Relaxed structures: R-3c Zr3O(10-11) on Pbca ZnAs(001)

4 cells of Zr3O(10-11) on 3 of ZnAs(001), with [1-210] along [100]; the film is strained by +0.3% and −0.4% in the plane and +0.1% along its normal. The learned potential PET-MAD placed the film on the substrate, for up to three pairs of terminations. DFT then relaxed up to 6 Å on each side of the interface, with the rest of the substrate held and the rest of the film rigid, and the same atoms of each slab alone.

The interface (72 As, 20 O, 72 Zn and 60 Zr atoms), relaxed in r2SCAN+rVV10:
224
Lattice="5.6609 0 0 0 21.6443 0 0 0 46.08" pbc="T T F"
As 4.888 0.39 6.588
As 3.6 4 6.586
As 4.888 7.605 6.588
As 3.6 11.214 6.586
As 4.888 14.82 6.588
As 3.6 18.429 6.586
Zn 5.591 2.583 7.14
Zn 2.894 6.191 7.136
Zn 5.591 9.798 7.14
Zn 2.894 13.406 7.136
Zn 5.591 17.012 7.14
Zn 2.894 20.621 7.136
As 2.081 3.061 8.246
As 0.744 6.665 8.248
As 2.081 10.275 8.246
As 0.744 13.88 8.248
As 2.081 17.49 8.246
As 0.744 21.095 8.248
Zn 5.172 4.617 8.549
Zn 5.172 11.832 8.549
Zn 5.172 19.047 8.549
Zn 3.305 1.008 8.551
Zn 3.305 8.223 8.551
Zn 3.305 15.437 8.551
Zn 0.276 0.868 10.225
Zn 2.555 4.474 10.227
Zn 0.276 8.082 10.225
Zn 2.555 11.688 10.227
Zn 0.276 15.297 10.225
Zn 2.555 18.903 10.227
As 4.864 3.087 10.49
As 3.627 6.692 10.492
As 4.864 10.302 10.49
As 3.627 13.906 10.492
As 4.864 17.517 10.49
As 3.627 21.121 10.492
As 2.053 0.534 12.004
As 0.777 4.141 12.004
As 2.053 7.749 12.004
As 0.777 11.356 12.004
As 2.053 14.963 12.004
As 0.777 18.571 12.004
Zn 3.051 2.771 12.244
Zn 5.441 6.379 12.244
Zn 3.051 9.986 12.244
Zn 5.441 13.593 12.244
Zn 3.051 17.201 12.244
Zn 5.441 20.808 12.244
Zn 0.22 2.771 14
Zn 2.61 6.379 14
Zn 0.22 9.986 14
Zn 2.61 13.593 14
Zn 0.22 17.201 14
Zn 2.61 20.808 14
As 4.884 0.534 14.241
As 3.608 4.141 14.241
As 4.884 7.749 14.241
As 3.608 11.356 14.241
As 4.884 14.963 14.241
As 3.608 18.571 14.241
As 2.053 3.074 15.77
As 0.777 6.681 15.77
As 2.053 10.288 15.77
As 0.777 13.896 15.77
As 2.053 17.503 15.77
As 0.777 21.11 15.77
Zn 3.051 0.836 16.01
Zn 5.441 4.444 16.01
Zn 3.051 8.051 16.01
Zn 5.441 11.658 16.01
Zn 3.051 15.266 16.01
Zn 5.441 18.873 16.01
Zn 0.22 0.836 17.766
Zn 2.61 4.444 17.766
Zn 0.22 8.051 17.766
Zn 2.61 11.658 17.766
Zn 0.22 15.266 17.766
Zn 2.61 18.873 17.766
As 4.884 3.074 18.006
As 3.608 6.681 18.006
As 4.884 10.288 18.006
As 3.608 13.896 18.006
As 4.884 17.503 18.006
As 3.608 21.11 18.006
As 2.053 0.534 19.535
As 0.777 4.141 19.535
As 2.053 7.749 19.535
As 0.777 11.356 19.535
As 2.053 14.963 19.535
As 0.777 18.571 19.535
Zn 3.051 2.771 19.775
Zn 5.441 6.379 19.775
Zn 3.051 9.986 19.775
Zn 5.441 13.593 19.775
Zn 3.051 17.201 19.775
Zn 5.441 20.808 19.775
Zn 0.22 2.771 21.531
Zn 2.61 6.379 21.531
Zn 0.22 9.986 21.531
Zn 2.61 13.593 21.531
Zn 0.22 17.201 21.531
Zn 2.61 20.808 21.531
As 4.884 0.534 21.771
As 3.608 4.141 21.771
As 4.884 7.749 21.771
As 3.608 11.356 21.771
As 4.884 14.963 21.771
As 3.608 18.571 21.771
As 2.063 3.148 23.317
As 0.774 6.664 23.292
As 2.075 10.284 23.307
As 0.774 13.909 23.309
As 2.075 17.481 23.303
As 0.755 21.121 23.284
Zn 2.937 0.901 23.432
Zn 5.531 4.423 23.412
Zn 5.537 11.674 23.453
Zn 3.04 15.253 23.517
Zn 5.534 18.854 23.531
Zn 3.037 8.043 23.63
Zn 3.231 18.776 25.06
Zn 0.299 7.906 25.3
Zn 5.517 0.368 25.417
As 4.85 3.098 25.384
Zn 2.831 4.43 25.448
As 4.89 10.306 25.444
Zn 2.681 11.548 25.397
As 3.277 21.16 25.352
Zn 0.434 14.946 25.598
As 5.354 17.427 25.594
As 3.303 13.965 25.683
As 3.639 6.899 25.799
As 0.807 4.4 26.723
Zn 3.447 16.357 26.851
As 0.816 11.353 27.039
Zn 1.604 21.399 27.117
Zn 5.304 1.999 27.47
As 2.298 8.057 27.524
Zn 5.004 13.539 27.495
As 2.83 18.873 27.696
Zr 5.072 8.931 27.783
Zr 2.021 14.054 28.041
Zr 0.142 18.793 27.965
Zn 0.172 6.102 28.349
Zn 3.093 11.232 28.514
O 3.542 4.325 28.644
As 3.166 0.708 28.747
As 0.181 16.3 28.766
Zr 1.909 3.114 28.853
Zr 3.063 6.131 29.444
Zr 0.107 11.533 29.626
Zr 2.908 16.908 29.599
Zr 0.151 0.506 29.655
O 0.084 9.378 29.802
O 2.838 14.771 29.911
O 0.157 19.911 29.912
Zr 4.769 3.566 30.188
Zr 2.121 9.052 30.172
Zr 2.267 19.918 30.198
Zr 4.829 14.399 30.398
O 0.985 2.295 30.709
O 3.838 7.715 30.777
O 0.988 13.136 30.828
O 3.845 18.539 30.838
Zr 5.652 6.491 31.108
Zr 2.814 11.92 31.183
Zr 0.102 17.518 31.211
Zr 2.896 1.193 31.326
Zr 4.753 9.504 31.815
Zr 1.863 4.076 31.921
Zr 1.862 14.935 31.885
Zr 4.826 20.335 31.904
Zr 2.816 7.023 32.602
Zr 0.04 1.62 32.676
Zr 5.649 12.422 32.684
Zr 2.856 17.847 32.656
O 3.842 0.347 33.115
O 0.961 5.796 33.052
O 3.811 11.167 33.06
O 0.984 16.62 33.072
Zr 4.76 4.561 33.485
Zr 1.951 9.954 33.493
Zr 4.765 15.399 33.481
Zr 1.963 20.762 33.511
Zr 2.901 2.085 34.247
Zr 0.07 7.496 34.247
Zr 2.901 12.907 34.247
Zr 0.07 18.318 34.247
Zr 1.935 5.027 34.976
Zr 4.766 10.438 34.976
Zr 1.935 15.849 34.976
Zr 4.766 21.26 34.976
O 3.798 3.809 35.393
O 0.968 9.22 35.393
O 3.798 14.631 35.393
O 0.968 20.042 35.393
Zr 5.659 2.573 35.866
Zr 2.828 7.984 35.866
Zr 5.659 13.395 35.866
Zr 2.828 18.806 35.866
Zr 1.87 0.126 36.586
Zr 4.7 5.537 36.586
Zr 1.87 10.948 36.586
Zr 4.7 16.359 36.586
Zr 2.826 3.107 37.292
Zr 5.656 8.518 37.292
Zr 2.826 13.929 37.292
Zr 5.656 19.34 37.292
O 1.01 1.861 37.764
O 3.84 7.272 37.764
O 1.01 12.683 37.764
O 3.84 18.094 37.764
Zr 4.717 0.57 38.186
Zr 1.887 5.981 38.186
Zr 4.717 11.392 38.186
Zr 1.887 16.803 38.186
Zr 5.535 3.546 38.823
Zr 2.704 8.957 38.823
Zr 5.535 14.368 38.823
Zr 2.704 19.779 38.823
Zr 2.058 1.167 39.522
Zr 4.888 6.578 39.522
Zr 2.058 11.989 39.522
Zr 4.888 17.4 39.522

The strained slab of R-3c Zr3O(10-11) alone (20 O and 60 Zr atoms), relaxed in r2SCAN+rVV10:
80
Lattice="5.6609 0 0 0 21.6443 0 0 0 24" pbc="T T F"
O 3.409 4.398 6.481
O 0.579 9.809 6.481
O 3.409 15.22 6.481
O 0.579 20.631 6.481
Zr 2.059 3.008 6.942
Zr 4.89 8.419 6.942
Zr 2.059 13.83 6.942
Zr 4.89 19.241 6.942
Zr 0.015 0.664 7.589
Zr 2.845 6.075 7.589
Zr 0.015 11.486 7.589
Zr 2.845 16.898 7.589
Zr 4.84 3.72 8.003
Zr 2.01 9.131 8.003
Zr 4.84 14.542 8.003
Zr 2.01 19.953 8.003
O 0.982 2.348 8.698
O 3.813 7.759 8.698
O 0.982 13.17 8.698
O 3.813 18.581 8.698
Zr 2.863 1.115 9.174
Zr 0.033 6.526 9.174
Zr 2.863 11.937 9.174
Zr 0.033 17.348 9.174
Zr 1.909 4.098 9.864
Zr 4.739 9.509 9.864
Zr 1.909 14.92 9.864
Zr 4.739 20.331 9.864
Zr 5.657 1.648 10.585
Zr 2.827 7.059 10.585
Zr 5.657 12.47 10.585
Zr 2.827 17.881 10.585
O 3.8 0.38 11.055
O 0.969 5.791 11.055
O 3.8 11.202 11.055
O 0.969 16.613 11.055
Zr 4.756 4.566 11.465
Zr 1.925 9.978 11.465
Zr 4.756 15.389 11.465
Zr 1.925 20.8 11.465
Zr 2.889 2.097 12.21
Zr 0.059 7.508 12.21
Zr 2.889 12.919 12.21
Zr 0.059 18.331 12.21
Zr 1.923 5.039 12.938
Zr 4.754 10.45 12.938
Zr 1.923 15.861 12.938
Zr 4.754 21.272 12.938
O 3.786 3.821 13.355
O 0.956 9.232 13.355
O 3.786 14.643 13.355
O 0.956 20.055 13.355
Zr 5.647 2.585 13.829
Zr 2.816 7.996 13.829
Zr 5.647 13.407 13.829
Zr 2.816 18.818 13.829
Zr 1.858 0.138 14.548
Zr 4.688 5.549 14.548
Zr 1.858 10.96 14.548
Zr 4.688 16.371 14.548
Zr 2.814 3.119 15.255
Zr 5.645 8.53 15.255
Zr 2.814 13.941 15.255
Zr 5.645 19.352 15.255
O 0.998 1.873 15.726
O 3.829 7.284 15.726
O 0.998 12.695 15.726
O 3.829 18.106 15.726
Zr 4.705 0.582 16.149
Zr 1.875 5.993 16.149
Zr 4.705 11.404 16.149
Zr 1.875 16.815 16.149
Zr 5.523 3.558 16.786
Zr 2.693 8.969 16.786
Zr 5.523 14.38 16.786
Zr 2.693 19.791 16.786
Zr 2.046 1.179 17.484
Zr 4.877 6.59 17.484
Zr 2.046 12.002 17.484
Zr 4.877 17.413 17.484

The interface (72 As, 20 O, 72 Zn and 60 Zr atoms), relaxed in r2SCAN+rVV10:
224
Lattice="5.6609 0 0 0 21.6443 0 0 0 46.08" pbc="T T F"
As 4.888 0.39 6.81
As 3.6 4 6.808
As 4.888 7.605 6.81
As 3.6 11.214 6.808
As 4.888 14.82 6.81
As 3.6 18.429 6.808
Zn 5.591 2.583 7.362
Zn 2.894 6.191 7.358
Zn 5.591 9.798 7.362
Zn 2.894 13.406 7.358
Zn 5.591 17.012 7.362
Zn 2.894 20.621 7.358
As 2.081 3.061 8.468
As 0.744 6.665 8.47
As 2.081 10.275 8.468
As 0.744 13.88 8.47
As 2.081 17.49 8.468
As 0.744 21.095 8.47
Zn 3.305 1.008 8.773
Zn 5.172 4.617 8.771
Zn 3.305 8.223 8.773
Zn 5.172 11.832 8.771
Zn 3.305 15.437 8.773
Zn 5.172 19.047 8.771
Zn 0.276 0.868 10.447
Zn 2.555 4.474 10.449
Zn 0.276 8.082 10.447
Zn 2.555 11.688 10.449
Zn 0.276 15.297 10.447
Zn 2.555 18.903 10.449
As 4.864 3.087 10.712
As 3.627 6.692 10.713
As 4.864 10.302 10.712
As 3.627 13.906 10.713
As 4.864 17.517 10.712
As 3.627 21.121 10.713
As 2.053 0.534 12.226
As 0.777 4.141 12.226
As 2.053 7.749 12.226
As 0.777 11.356 12.226
As 2.053 14.963 12.226
As 0.777 18.571 12.226
Zn 3.051 2.771 12.466
Zn 5.441 6.379 12.466
Zn 3.051 9.986 12.466
Zn 5.441 13.593 12.466
Zn 3.051 17.201 12.466
Zn 5.441 20.808 12.466
Zn 0.22 2.771 14.222
Zn 2.61 6.379 14.222
Zn 0.22 9.986 14.222
Zn 2.61 13.593 14.222
Zn 0.22 17.201 14.222
Zn 2.61 20.808 14.222
As 4.884 0.534 14.462
As 3.608 4.141 14.462
As 4.884 7.749 14.462
As 3.608 11.356 14.462
As 4.884 14.963 14.462
As 3.608 18.571 14.462
As 2.053 3.074 15.991
As 0.777 6.681 15.991
As 2.053 10.288 15.991
As 0.777 13.896 15.991
As 2.053 17.503 15.991
As 0.777 21.11 15.991
Zn 3.051 0.836 16.232
Zn 5.441 4.444 16.232
Zn 3.051 8.051 16.232
Zn 5.441 11.658 16.232
Zn 3.051 15.266 16.232
Zn 5.441 18.873 16.232
Zn 0.22 0.836 17.987
Zn 2.61 4.444 17.987
Zn 0.22 8.051 17.987
Zn 2.61 11.658 17.987
Zn 0.22 15.266 17.987
Zn 2.61 18.873 17.987
As 4.884 3.074 18.227
As 3.608 6.681 18.227
As 4.884 10.288 18.227
As 3.608 13.896 18.227
As 4.884 17.503 18.227
As 3.608 21.11 18.227
As 2.053 0.534 19.757
As 0.777 4.141 19.757
As 2.053 7.749 19.757
As 0.777 11.356 19.757
As 2.053 14.963 19.757
As 0.777 18.571 19.757
Zn 3.051 2.771 19.997
Zn 5.441 6.379 19.997
Zn 3.051 9.986 19.997
Zn 5.441 13.593 19.997
Zn 3.051 17.201 19.997
Zn 5.441 20.808 19.997
Zn 0.22 2.771 21.753
Zn 2.61 6.379 21.753
Zn 0.22 9.986 21.753
Zn 2.61 13.593 21.753
Zn 0.22 17.201 21.753
Zn 2.61 20.808 21.753
As 4.884 0.534 21.993
As 3.608 4.141 21.993
As 4.884 7.749 21.993
As 3.608 11.356 21.993
As 4.884 14.963 21.993
As 3.608 18.571 21.993
As 0.761 13.772 23.446
As 2.045 3.072 23.527
As 0.793 6.731 23.495
As 0.777 21.134 23.515
Zn 2.977 8.142 23.599
As 2.065 10.351 23.584
As 2.043 17.635 23.551
Zn 3.011 0.845 23.749
Zn 5.519 4.497 23.703
Zn 5.47 18.921 23.67
Zn 2.842 15.367 23.754
Zn 5.446 11.523 23.903
As 3.662 6.566 25.323
Zn 0.019 15.013 25.396
Zn 3.137 4.187 25.46
Zn 2.861 18.955 25.533
Zn 0.004 7.953 25.572
As 5.056 17.408 25.637
Zn 0.262 0.506 25.722
Zn 2.762 11.318 25.738
As 3.611 21.426 25.894
As 4.971 10.254 26.143
As 5.02 2.823 26.492
As 2.258 15.37 26.475
As 3.983 13.595 26.552
As 2.033 7.723 26.87
As 0.743 19.144 26.917
Zn 2.236 1.824 27.044
As 1.309 4.166 27.173
As 1.243 11.861 27.619
Zn 3.725 17.039 27.613
Zn 4.139 6.182 27.697
Zn 0.467 14.249 28.022
Zn 3.464 19.544 28.024
Zn 3.81 8.833 28.167
As 1.451 21.472 28.34
Zr 4.257 0.73 28.567
Zr 3.979 11.6 28.575
Zr 0.997 17.001 28.648
Zr 1.188 6.146 28.884
Zr 3.448 3.704 29.046
Zr 0.787 9.271 28.955
Zr 3.155 14.496 29.142
Zr 5.65 19.72 29.676
O 5.081 2.423 29.832
O 4.823 13.16 29.898
O 2.146 7.798 29.993
O 1.876 18.512 29.986
Zr 4.02 6.635 30.339
Zr 1.123 12.055 30.264
Zr 3.785 17.396 30.322
Zr 1.242 1.397 30.362
Zr 2.807 20.378 30.847
Zr 3.072 9.614 30.948
Zr 0.126 14.941 30.929
Zr 0.13 4.181 31.041
Zr 3.963 1.679 31.679
Zr 3.873 12.526 31.724
Zr 1.085 7.156 31.779
Zr 1.017 17.827 31.828
O 2.04 11.266 32.13
O 2.076 0.451 32.159
O 4.889 5.86 32.197
O 4.826 16.614 32.161
Zr 2.971 4.597 32.513
Zr 0.167 10.037 32.564
Zr 2.98 15.424 32.599
Zr 0.185 20.899 32.608
Zr 3.964 18.411 33.312
Zr 1.144 2.167 33.361
Zr 3.965 7.55 33.38
Zr 1.119 12.963 33.352
Zr 2.993 10.503 34.047
Zr 3.004 21.336 34.032
Zr 0.166 5.098 34.071
Zr 0.126 15.886 34.086
O 2.025 3.879 34.502
O 4.855 9.29 34.502
O 2.025 14.701 34.502
O 4.855 20.112 34.502
Zr 3.894 2.637 34.911
Zr 1.064 8.048 34.911
Zr 3.894 13.459 34.911
Zr 1.064 18.87 34.911
Zr 0.095 0.164 35.686
Zr 2.925 5.575 35.686
Zr 0.095 10.986 35.686
Zr 2.925 16.397 35.686
Zr 1.044 3.111 36.397
Zr 3.875 8.522 36.397
Zr 1.044 13.933 36.397
Zr 3.875 19.344 36.397
O 4.886 1.904 36.835
O 2.055 7.315 36.835
O 4.886 12.726 36.835
O 2.055 18.137 36.835
Zr 3.023 0.742 37.257
Zr 0.192 6.153 37.257
Zr 3.023 11.564 37.257
Zr 0.192 16.975 37.257
Zr 3.981 3.649 37.968
Zr 1.151 9.06 37.968
Zr 3.981 14.471 37.968
Zr 1.151 19.882 37.968
Zr 0.323 1.14 38.691
Zr 3.153 6.551 38.691
Zr 0.323 11.962 38.691
Zr 3.153 17.373 38.691
O 4.839 5.3 39.096
O 2.008 10.711 39.096
O 4.839 16.122 39.096
O 2.008 21.534 39.096
Zr 0.985 4.265 39.31
Zr 3.815 9.676 39.31
Zr 0.985 15.087 39.31
Zr 3.815 20.498 39.31

The strained slab of R-3c Zr3O(10-11) alone (20 O and 60 Zr atoms), relaxed in r2SCAN+rVV10:
80
Lattice="5.6609 0 0 0 21.6443 0 0 0 24" pbc="T T F"
Zr 3.804 0.734 6.782
Zr 0.973 6.145 6.782
Zr 3.804 11.556 6.782
Zr 0.974 16.967 6.782
Zr 3.078 3.807 7.481
Zr 0.247 9.219 7.48
Zr 3.078 14.63 7.48
Zr 0.248 20.04 7.48
O 4.849 2.365 7.716
O 2.018 7.776 7.716
O 4.849 13.187 7.716
O 2.018 18.598 7.716
Zr 1.087 1.263 8.155
Zr 3.917 6.674 8.155
Zr 1.087 12.085 8.155
Zr 3.918 17.496 8.155
Zr 0.052 4.163 8.896
Zr 2.883 9.574 8.896
Zr 0.052 14.985 8.896
Zr 2.883 20.396 8.896
Zr 3.853 1.701 9.657
Zr 1.022 7.112 9.657
Zr 3.853 12.523 9.657
Zr 1.022 17.935 9.657
O 2.011 0.485 10.093
O 4.842 5.896 10.093
O 2.011 11.307 10.093
O 4.842 16.718 10.093
Zr 2.995 4.687 10.512
Zr 0.164 10.098 10.512
Zr 2.995 15.509 10.512
Zr 0.164 20.92 10.512
Zr 1.113 2.222 11.24
Zr 3.943 7.633 11.24
Zr 1.113 13.044 11.24
Zr 3.943 18.455 11.24
Zr 0.136 5.149 11.992
Zr 2.967 10.56 11.992
Zr 0.136 15.971 11.992
Zr 2.967 21.382 11.992
O 2.011 3.922 12.418
O 4.842 9.333 12.418
O 2.011 14.744 12.418
O 4.842 20.155 12.418
Zr 3.881 2.68 12.827
Zr 1.05 8.091 12.827
Zr 3.881 13.502 12.827
Zr 1.05 18.913 12.827
Zr 0.081 0.207 13.602
Zr 2.912 5.618 13.602
Zr 0.081 11.029 13.602
Zr 2.912 16.44 13.602
Zr 1.031 3.154 14.313
Zr 3.861 8.565 14.313
Zr 1.031 13.976 14.313
Zr 3.861 19.387 14.313
O 4.872 1.947 14.751
O 2.042 7.358 14.751
O 4.872 12.769 14.751
O 2.042 18.18 14.751
Zr 3.009 0.785 15.173
Zr 0.179 6.196 15.173
Zr 3.009 11.607 15.173
Zr 0.179 17.018 15.173
Zr 3.968 3.692 15.883
Zr 1.137 9.103 15.883
Zr 3.968 14.514 15.883
Zr 1.137 19.925 15.883
Zr 0.309 1.183 16.607
Zr 3.14 6.594 16.607
Zr 0.309 12.005 16.607
Zr 3.14 17.416 16.607
O 4.825 5.343 17.012
O 1.995 10.754 17.012
O 4.825 16.165 17.012
O 1.995 21.576 17.012
Zr 0.971 4.307 17.226
Zr 3.802 9.718 17.226
Zr 0.971 15.13 17.226
Zr 3.802 20.541 17.226

The interface (72 As, 20 O, 72 Zn and 60 Zr atoms), relaxed in r2SCAN+rVV10:
224
Lattice="5.6609 0 0 0 21.6443 0 0 0 46.08" pbc="T T F"
As 4.888 0.39 6.665
As 3.6 4 6.663
As 4.888 7.605 6.665
As 3.6 11.214 6.663
As 4.888 14.82 6.665
As 3.6 18.429 6.663
Zn 5.591 2.583 7.217
Zn 2.894 6.191 7.213
Zn 5.591 9.798 7.217
Zn 2.894 13.406 7.213
Zn 5.591 17.012 7.217
Zn 2.894 20.621 7.213
As 2.081 3.061 8.323
As 0.744 6.665 8.324
As 2.081 10.275 8.323
As 0.744 13.88 8.324
As 2.081 17.49 8.323
As 0.744 21.095 8.324
Zn 3.305 1.008 8.628
Zn 5.172 4.617 8.626
Zn 3.305 8.223 8.628
Zn 5.172 11.832 8.626
Zn 3.305 15.437 8.628
Zn 5.172 19.047 8.626
Zn 0.276 0.868 10.302
Zn 2.555 4.474 10.304
Zn 0.276 8.082 10.302
Zn 2.555 11.688 10.304
Zn 0.276 15.297 10.302
Zn 2.555 18.903 10.304
As 4.864 3.087 10.567
As 3.627 6.692 10.568
As 4.864 10.302 10.567
As 3.627 13.906 10.568
As 4.864 17.517 10.567
As 3.627 21.121 10.568
As 2.053 0.534 12.081
As 0.777 4.141 12.081
As 2.053 7.749 12.081
As 0.777 11.356 12.081
As 2.053 14.963 12.081
As 0.777 18.571 12.081
Zn 3.051 2.771 12.321
Zn 5.441 6.379 12.321
Zn 3.051 9.986 12.321
Zn 5.441 13.593 12.321
Zn 3.051 17.201 12.321
Zn 5.441 20.808 12.321
Zn 0.22 2.771 14.077
Zn 2.61 6.379 14.077
Zn 0.22 9.986 14.077
Zn 2.61 13.593 14.077
Zn 0.22 17.201 14.077
Zn 2.61 20.808 14.077
As 4.884 0.534 14.317
As 3.608 4.141 14.317
As 4.884 7.749 14.317
As 3.608 11.356 14.317
As 4.884 14.963 14.317
As 3.608 18.571 14.317
As 2.053 3.074 15.846
As 0.777 6.681 15.846
As 2.053 10.288 15.846
As 0.777 13.896 15.846
As 2.053 17.503 15.846
As 0.777 21.11 15.846
Zn 3.051 0.836 16.087
Zn 5.441 4.444 16.087
Zn 3.051 8.051 16.087
Zn 5.441 11.658 16.087
Zn 3.051 15.266 16.087
Zn 5.441 18.873 16.087
Zn 0.22 0.836 17.842
Zn 2.61 4.444 17.842
Zn 0.22 8.051 17.842
Zn 2.61 11.658 17.842
Zn 0.22 15.266 17.842
Zn 2.61 18.873 17.842
As 4.884 3.074 18.083
As 3.608 6.681 18.083
As 4.884 10.288 18.083
As 3.608 13.896 18.083
As 4.884 17.503 18.083
As 3.608 21.11 18.083
As 2.053 0.534 19.612
As 0.777 4.141 19.612
As 2.053 7.749 19.612
As 0.777 11.356 19.612
As 2.053 14.963 19.612
As 0.777 18.571 19.612
Zn 3.051 2.771 19.852
Zn 5.441 6.379 19.852
Zn 3.051 9.986 19.852
Zn 5.441 13.593 19.852
Zn 3.051 17.201 19.852
Zn 5.441 20.808 19.852
Zn 0.22 2.771 21.608
Zn 2.61 6.379 21.608
Zn 0.22 9.986 21.608
Zn 2.61 13.593 21.608
Zn 0.22 17.201 21.608
Zn 2.61 20.808 21.608
As 4.884 0.534 21.848
As 3.608 4.141 21.848
As 4.884 7.749 21.848
As 3.608 11.356 21.848
As 4.884 14.963 21.848
As 3.608 18.571 21.848
As 0.757 13.815 23.339
As 2.073 17.479 23.331
As 2.046 3.06 23.352
As 0.751 6.708 23.412
As 2.051 10.326 23.416
As 0.777 21.164 23.392
Zn 2.971 8.097 23.492
Zn 5.51 18.946 23.512
Zn 2.997 0.836 23.64
Zn 5.467 4.417 23.68
Zn 5.421 11.583 23.716
Zn 2.978 15.227 23.662
Zn 2.977 18.939 25.14
Zn 2.821 4.334 25.313
Zn 0.058 15.079 25.307
As 3.586 6.705 25.438
Zn 2.728 11.645 25.402
As 5.094 17.441 25.438
Zn 5.597 0.511 25.48
Zn 0.078 7.978 25.518
As 3.382 21.225 25.673
As 4.919 2.992 25.826
As 3.536 13.912 25.776
As 4.843 10.316 25.92
As 1.244 18.369 26.736
As 1.096 4.102 27.031
As 2.013 7.648 27.004
As 0.868 11.655 27.145
As 1.666 14.872 27.126
Zn 3.553 17.084 27.251
Zn 4.646 5.81 27.479
Zn 2.478 9.865 27.557
As 0.752 0.672 27.806
Zr 3.755 0.515 28.175
Zn 4.062 14.625 28.215
Zn 3.841 3.612 28.287
Zn 1.053 19.963 28.429
Zr 4.359 11.465 28.726
Zr 1.687 5.869 28.984
Zr 1.518 16.866 28.961
O 5.446 7.095 29.325
O 2.591 12.504 29.331
O 2.649 1.661 29.545
Zr 0.82 13.729 29.507
O 5.38 17.966 29.5
Zr 0.805 2.852 29.61
Zr 3.67 8.296 29.554
Zr 3.681 19.199 29.695
Zr 1.701 10.78 30.244
Zr 4.593 5.385 30.378
Zr 4.536 16.262 30.414
Zr 1.607 21.615 30.444
Zr 0.797 7.9 31.047
Zr 3.598 13.313 31.046
Zr 3.618 2.529 31.124
Zr 0.751 18.765 31.21
O 2.649 9.102 31.431
O 5.472 3.682 31.529
O 5.433 14.494 31.469
O 2.636 19.964 31.543
Zr 4.487 10.343 31.885
Zr 1.623 15.697 31.941
Zr 1.634 4.904 31.97
Zr 4.502 21.148 31.993
Zr 0.69 2.014 32.748
Zr 3.52 7.4 32.673
Zr 0.678 12.799 32.671
Zr 3.465 18.218 32.725
Zr 1.651 9.861 33.394
Zr 4.455 15.255 33.434
Zr 4.469 4.458 33.457
Zr 1.666 20.705 33.489
O 5.447 11.084 33.835
O 5.451 0.279 33.873
O 2.616 5.69 33.855
O 2.602 16.492 33.862
Zr 3.58 1.481 34.295
Zr 0.75 6.892 34.295
Zr 3.58 12.303 34.295
Zr 0.75 17.714 34.295
Zr 1.723 3.968 35.026
Zr 4.554 9.379 35.026
Zr 1.723 14.79 35.026
Zr 4.554 20.201 35.026
Zr 0.776 1.034 35.769
Zr 3.606 6.445 35.769
Zr 0.776 11.856 35.769
Zr 3.606 17.267 35.769
O 2.627 2.236 36.185
O 5.457 7.647 36.185
O 2.627 13.058 36.185
O 5.457 18.469 36.185
Zr 4.498 3.442 36.581
Zr 1.668 8.853 36.581
Zr 4.498 14.264 36.581
Zr 1.668 19.675 36.581
Zr 3.482 0.504 37.428
Zr 0.652 5.915 37.428
Zr 3.482 11.327 37.428
Zr 0.652 16.738 37.428
Zr 1.675 3.022 38.073
Zr 4.505 8.433 38.073
Zr 1.675 13.844 38.073
Zr 4.505 19.255 38.073
O 5.46 4.144 38.535
O 2.629 9.555 38.535
O 5.46 14.966 38.535
O 2.629 20.377 38.535
Zr 0.782 0.102 38.774
Zr 3.613 5.514 38.774
Zr 0.782 10.925 38.774
Zr 3.613 16.336 38.774
Zr 4.37 2.562 39.509
Zr 1.54 7.973 39.509
Zr 4.37 13.384 39.509
Zr 1.54 18.795 39.509

The strained slab of R-3c Zr3O(10-11) alone (20 O and 60 Zr atoms), relaxed in r2SCAN+rVV10:
80
Lattice="5.6609 0 0 0 21.6443 0 0 0 24" pbc="T T F"
Zr 4.516 0.728 6.723
Zr 1.686 6.139 6.723
Zr 4.516 11.55 6.723
Zr 1.686 16.961 6.723
O 2.71 1.734 6.987
O 5.541 7.145 6.987
O 2.71 12.556 6.988
O 5.541 17.967 6.987
Zr 0.976 2.938 7.398
Zr 3.807 8.35 7.398
Zr 0.976 13.761 7.398
Zr 3.807 19.172 7.398
Zr 1.908 0.102 8.137
Zr 4.739 5.513 8.137
Zr 1.908 10.924 8.137
Zr 4.739 16.335 8.138
Zr 3.741 2.611 8.799
Zr 0.91 8.022 8.799
Zr 3.741 13.433 8.799
Zr 0.91 18.844 8.799
O 5.602 3.759 9.218
O 2.772 9.17 9.218
O 5.602 14.582 9.218
O 2.772 19.993 9.218
Zr 1.784 5.009 9.647
Zr 4.614 10.42 9.647
Zr 1.784 15.831 9.647
Zr 4.614 21.242 9.647
Zr 0.839 2.041 10.411
Zr 3.669 7.452 10.411
Zr 0.839 12.863 10.411
Zr 3.669 18.274 10.411
Zr 4.613 4.507 11.165
Zr 1.782 9.918 11.165
Zr 4.613 15.329 11.165
Zr 1.782 20.74 11.165
O 5.581 0.334 11.579
O 2.75 5.745 11.579
O 5.581 11.156 11.579
O 2.75 16.567 11.579
Zr 3.714 1.552 12.012
Zr 0.883 6.963 12.012
Zr 3.714 12.374 12.012
Zr 0.883 17.785 12.012
Zr 1.856 4.039 12.744
Zr 4.687 9.45 12.744
Zr 1.856 14.861 12.744
Zr 4.687 20.272 12.744
Zr 0.909 1.105 13.487
Zr 3.739 6.516 13.487
Zr 0.909 11.927 13.487
Zr 3.739 17.338 13.487
O 2.76 2.307 13.902
O 5.59 7.718 13.902
O 2.76 13.129 13.902
O 5.59 18.54 13.902
Zr 4.632 3.513 14.298
Zr 1.801 8.924 14.298
Zr 4.632 14.335 14.298
Zr 1.801 19.746 14.298
Zr 3.616 0.575 15.146
Zr 0.785 5.986 15.146
Zr 3.616 11.397 15.146
Zr 0.785 16.808 15.146
Zr 1.808 3.092 15.79
Zr 4.639 8.504 15.79
Zr 1.808 13.915 15.79
Zr 4.639 19.326 15.79
O 5.593 4.214 16.252
O 2.762 9.626 16.252
O 5.593 15.037 16.252
O 2.762 20.448 16.252
Zr 0.915 0.173 16.491
Zr 3.746 5.584 16.491
Zr 0.915 10.996 16.491
Zr 3.746 16.407 16.491
Zr 4.504 2.632 17.226
Zr 1.673 8.044 17.226
Zr 4.504 13.455 17.226
Zr 1.673 18.866 17.226
